Relaxed crystal structures

Ba2LuUO6 (Fm-3m), relaxed in r2SCAN+U:
{"group": "Fm-3m", "cell": {"a": 8.672}, "sites": [["Ba", "8c", 0.25, 0.25, 0.25], ["Lu", "4a", 0, 0, 0], ["U", "4b", 0.5, 0.5, 0.5], ["O", "24e", 0.2526, 0, 0]]}

Ba2CaUO6 (Fm-3m), relaxed in r2SCAN+U:
{"group": "Fm-3m", "cell": {"a": 8.702}, "sites": [["Ba", "8c", 0.25, 0.25, 0.25], ["Ca", "4a", 0, 0, 0], ["U", "4b", 0.5, 0.5, 0.5], ["O", "24e", 0.2614, 0, 0]]}

Ba2LaUO6 (Fm-3m), relaxed in r2SCAN+U:
{"group": "Fm-3m", "cell": {"a": 8.992}, "sites": [["Ba", "8c", 0.25, 0.25, 0.25], ["La", "4a", 0, 0, 0], ["U", "4b", 0.5, 0.5, 0.5], ["O", "24e", 0.2617, 0, 0]]}

Cs2PaUO6 (Fm-3m), relaxed in r2SCAN+U:
{"group": "Fm-3m", "cell": {"a": 8.819}, "sites": [["Cs", "8c", 0.25, 0.25, 0.25], ["Pa", "4a", 0, 0, 0], ["U", "4b", 0.5, 0.5, 0.5], ["O", "24e", 0.2511, 0, 0]]}

Cs2PaUO6 (Fm-3m), relaxed in HSE06:
{"group": "Fm-3m", "cell": {"a": 8.779}, "sites": [["Cs", "8c", 0.25, 0.25, 0.25], ["Pa", "4a", 0, 0, 0], ["U", "4b", 0.5, 0.5, 0.5], ["O", "24e", 0.2513, 0, 0]]}

Ba2ScUO6 (Fm-3m), relaxed in r2SCAN+U:
{"group": "Fm-3m", "cell": {"a": 8.514}, "sites": [["Ba", "8c", 0.25, 0.25, 0.25], ["Sc", "4a", 0, 0, 0], ["U", "4b", 0.5, 0.5, 0.5], ["O", "24e", 0.2478, 0, 0]]}

Fr2UNpO6 (Fm-3m), relaxed in r2SCAN+U:
{"group": "Fm-3m", "cell": {"a": 8.823}, "sites": [["Fr", "8c", 0.25, 0.25, 0.25], ["Np", "4a", 0, 0, 0], ["U", "4b", 0.5, 0.5, 0.5], ["O", "24e", 0.2496, 0, 0]]}

Ra2UZrO6 (Fm-3m), relaxed in r2SCAN+U:
{"group": "Fm-3m", "cell": {"a": 8.736}, "sites": [["Ra", "8c", 0.25, 0.25, 0.25], ["Zr", "4a", 0, 0, 0], ["U", "4b", 0.5, 0.5, 0.5], ["O", "24e", 0.2419, 0, 0]]}

Ba2InUO6 (Fm-3m), relaxed in r2SCAN+U:
{"group": "Fm-3m", "cell": {"a": 8.591}, "sites": [["Ba", "8c", 0.25, 0.25, 0.25], ["In", "4a", 0, 0, 0], ["U", "4b", 0.5, 0.5, 0.5], ["O", "24e", 0.2511, 0, 0]]}

Tl2PaUO6 (Fm-3m), relaxed in r2SCAN+U:
{"group": "Fm-3m", "cell": {"a": 8.71}, "sites": [["Tl", "8c", 0.25, 0.25, 0.25], ["Pa", "4a", 0, 0, 0], ["U", "4b", 0.5, 0.5, 0.5], ["O", "24e", 0.2512, 0, 0]]}

Tl2ThUO6 (Fm-3m), relaxed in r2SCAN+U:
{"group": "Fm-3m", "cell": {"a": 8.816}, "sites": [["Tl", "8c", 0.25, 0.25, 0.25], ["Th", "4a", 0, 0, 0], ["U", "4b", 0.5, 0.5, 0.5], ["O", "24e", 0.2626, 0, 0]]}
